Relaxed crystal structures

Ru2P2S (P-3m1), relaxed in r2SCAN+rVV10:
{"group": "P-3m1", "cell": {"a": 3.632, "c": 6.591}, "sites": [["Ru", "2d", "1/3", "2/3", 0.2556], ["P", "2d", "1/3", "2/3", 0.6068], ["S", "1a", 0, 0, 0]]}

Ru2P2S (Pbcn), relaxed in r2SCAN+rVV10:
{"group": "Pbcn", "cell": {"a": 8.58, "b": 5.747, "c": 6.1}, "sites": [["Ru", "8d", 0.0885, 0.2881, 0.063], ["P", "8d", 0.1836, 0.3792, 0.4085], ["S", "4c", 0, 0.9321, 0.25]]}

Ru2P2S (Pnma), relaxed in r2SCAN+rVV10:
{"group": "Pnma", "cell": {"a": 15.231, "b": 3.253, "c": 5.86}, "sites": [["Ru", "4c", 0.0132, 0.25, 0.1975], ["Ru", "4c", 0.1684, 0.75, 0.7071], ["P", "4c", 0.0678, 0.25, 0.569], ["P", "4c", 0.1133, 0.75, 0.0758], ["S", "4c", 0.2264, 0.75, 0.3236]]}

Ru2P2S (C2/m), relaxed in r2SCAN+rVV10:
{"group": "C2/m", "cell": {"a": 16.419, "b": 3.559, "c": 7.59, "beta": 138.48}, "sites": [["Ru", "4i", 0.1695, 0.5, -0.0266], ["Ru", "4i", 0.1682, 0, 0.4688], ["S", "4i", 0.0275, 0.5, 0.2222], ["P", "4i", 0.1943, 0, 0.218], ["P", "4i", 0.3943, 0.5, 0.318]]}

Ru2P2S (P21/c), relaxed in r2SCAN+rVV10:
{"group": "P2_1/c", "cell": {"a": 6.495, "b": 5.839, "c": 15.186, "beta": 90.07}, "sites": [["Ru", "4e", 0.1029, 0.202, 0.0163], ["Ru", "4e", 0.6541, 0.1884, 0.0115], ["Ru", "4e", 0.4058, 0.7036, 0.1683], ["Ru", "4e", 0.846, 0.7061, 0.1729], ["P", "4e", 0.1194, 0.5708, 0.0795], ["P", "4e", 0.629, 0.5769, 0.0559], ["P", "4e", 0.3833, 0.0769, 0.1072], ["P", "4e", 0.8708, 0.0677, 0.1193], ["S", "4e", 0.3842, 0.3252, 0.2208], ["S", "4e", 0.8678, 0.3133, 0.2369]]}

RuPS (P21/c), no spin, relaxed in r2SCAN+rVV10:
{"group": "P2_1/c", "cell": {"a": 5.773, "b": 5.774, "c": 5.828, "beta": 111.1}, "sites": [["Ru", "4e", 0.2755, 0.0054, 0.2898], ["P", "4e", 0.3408, 0.3714, 0.1804], ["S", "4e", 0.1615, 0.6131, 0.3597]]}

Ru2P2S (P21), relaxed in r2SCAN+rVV10:
{"group": "P2_1", "cell": {"a": 6.525, "b": 5.863, "c": 30.198, "beta": 90.33}, "sites": [["Ru", "2a", 0.3738, 0.2873, 0.0483], ["Ru", "2a", 0.8822, 0.2858, 0.0487], ["Ru", "2a", 0.6243, 0.694, 0.0436], ["Ru", "2a", 0.1279, 0.6957, 0.0426], ["Ru", "2a", 0.3593, 0.2016, 0.1443], ["Ru", "2a", 0.901, 0.1927, 0.1412], ["Ru", "2a", 0.144, 0.7923, 0.1334], ["Ru", "2a", 0.6034, 0.8, 0.1329], ["Ru", "2a", 0.66, 0.701, 0.2224], ["Ru", "2a", 0.101, 0.7054, 0.2252], ["Ru", "2a", 0.8464, 0.2005, 0.3047], ["Ru", "2a", 0.4109, 0.2123, 0.3004], ["Ru", "2a", 0.5946, 0.7134, 0.3836], ["Ru", "2a", 0.1596, 0.7012, 0.3792], ["Ru", "2a", 0.3432, 0.2011, 0.4626], ["Ru", "2a", 0.9082, 0.2133, 0.4583], ["P", "2a", 0.6256, 0.0621, 0.012], ["P", "2a", 0.1263, 0.061, 0.0105], ["P", "2a", 0.1329, 0.4332, 0.1021], ["P", "2a", 0.6266, 0.4177, 0.1047], ["P", "2a", 0.8774, 0.9192, 0.0809], ["P", "2a", 0.3749, 0.9293, 0.0798], ["P", "2a", 0.3744, 0.5659, 0.1772], ["P", "2a", 0.8813, 0.5701, 0.1673], ["P", "2a", 0.6382, 0.0715, 0.1897], ["P", "2a", 0.1228, 0.0658, 0.1958], ["P", "2a", 0.8709, 0.836, 0.2771], ["P", "2a", 0.6177, 0.0758, 0.3566], ["P", "2a", 0.3882, 0.5783, 0.3274], ["P", "2a", 0.3655, 0.837, 0.4352], ["P", "2a", 0.1371, 0.3374, 0.4066], ["P", "2a", 0.8857, 0.5775, 0.4858], ["S", "2a", 0.6394, 0.3272, 0.2484], ["S", "2a", 0.1202, 0.3182, 0.255], ["S", "2a", 0.3882, 0.8177, 0.2701], ["S", "2a", 0.8678, 0.5953, 0.3337], ["S", "2a", 0.1379, 0.0944, 0.3499], ["S", "2a", 0.6162, 0.3201, 0.4125], ["S", "2a", 0.8868, 0.8204, 0.4295], ["S", "2a", 0.3648, 0.5942, 0.4915]]}

Ru2P2S (Cmc21), relaxed in r2SCAN+rVV10:
{"group": "Cmc2_1", "cell": {"a": 3.493, "b": 16.451, "c": 5.173}, "sites": [["Ru", "4a", 0, -0.0116, -0.0132], ["Ru", "4a", 0.5, 0.159, 0.5], ["P", "4a", 0, 0.1262, 0.2171], ["S", "4a", 0.5, 0.2925, 0.3334], ["P", "4a", 0, 0.4484, 0.2855]]}

Ru2P2S (Pnnm), relaxed in r2SCAN+rVV10:
{"group": "Pnnm", "cell": {"a": 15.643, "b": 5.793, "c": 3.484}, "sites": [["Ru", "4g", 0.1661, 0.2755, 0], ["Ru", "4g", 0.1551, 0.8703, 0.5], ["P", "4g", 0.0691, -0.0163, 0], ["P", "4g", 0.2345, 0.6505, 0], ["S", "4g", 0.0984, 0.483, 0.5]]}

Ru2P2S (P21), relaxed in r2SCAN+rVV10:
{"group": "P2_1", "cell": {"a": 6.512, "b": 5.869, "c": 15.445, "beta": 101.79}, "sites": [["Ru", "2a", 0.0555, -0.0067, 0.3936], ["Ru", "2a", 0.0504, 0.4823, 0.917], ["Ru", "2a", 0.1531, 0.9014, 0.5826], ["Ru", "2a", 0.2768, 0.4927, 0.2389], ["Ru", "2a", 0.286, 0.989, 0.7666], ["Ru", "2a", 0.3095, 0.3966, 0.4191], ["Ru", "2a", 0.3805, 0.994, 0.0742], ["Ru", "2a", 0.404, 0.5, 0.5994], ["P", "2a", 0.0358, 0.6272, 0.3295], ["P", "2a", 0.1002, 0.118, 0.97], ["P", "2a", 0.1289, 0.2555, 0.5219], ["P", "2a", 0.2351, 0.6283, 0.708], ["P", "2a", 0.2885, 0.1256, 0.3036], ["P", "2a", 0.362, 0.7768, 0.4749], ["P", "2a", 0.4325, 0.358, 0.1293], ["P", "2a", 0.448, 0.1253, 0.6516], ["S", "2a", 0.0429, 0.8772, 0.8564], ["S", "2a", 0.2302, 0.8682, 0.187], ["S", "2a", 0.2962, 0.3762, 0.8262], ["S", "2a", 0.3727, 0.5989, 0.0157]]}
